Relaxed structures from a DFT study of NbI5 (P-1)

They can include metastable forms and reference structures, such as a clean host or a free molecule. Learned potentials proposed many of the starting structures, and made any amorphous part.

A crystal (NbI5), relaxed in rev-vdW-DF2:
{"group": "P-1", "cell": {"a": 7.056, "b": 7.64, "c": 10.371, "alpha": 109.0, "beta": 90.98, "gamma": 116.28}, "sites": [["I", "2i", 0.0756, 0.8131, 0.5578], ["I", "2i", 0.1278, 0.6118, 0.8503], ["I", "2i", 0.2466, 0.1894, 0.9541], ["I", "2i", 0.3172, 0.005, 0.2501], ["I", "2i", 0.4609, 0.5921, 0.3364], ["Nb", "2i", 0.1069, 0.2228, 0.2234]]}

A crystal (NbI5), relaxed in rev-vdW-DF2:
{"group": "P2_1/c", "cell": {"a": 10.65, "b": 6.431, "c": 14.105, "beta": 108.63}, "sites": [["I", "4e", 0.1058, 0.7464, 0.0691], ["I", "4e", 0.111, 0.2433, 0.7345], ["I", "4e", 0.3085, 0.2447, 0.0447], ["I", "4e", 0.3087, 0.7339, 0.8585], ["I", "4e", 0.4995, 0.2382, 0.8348], ["Nb", "4e", 0.2829, 0.5057, 0.6924]]}
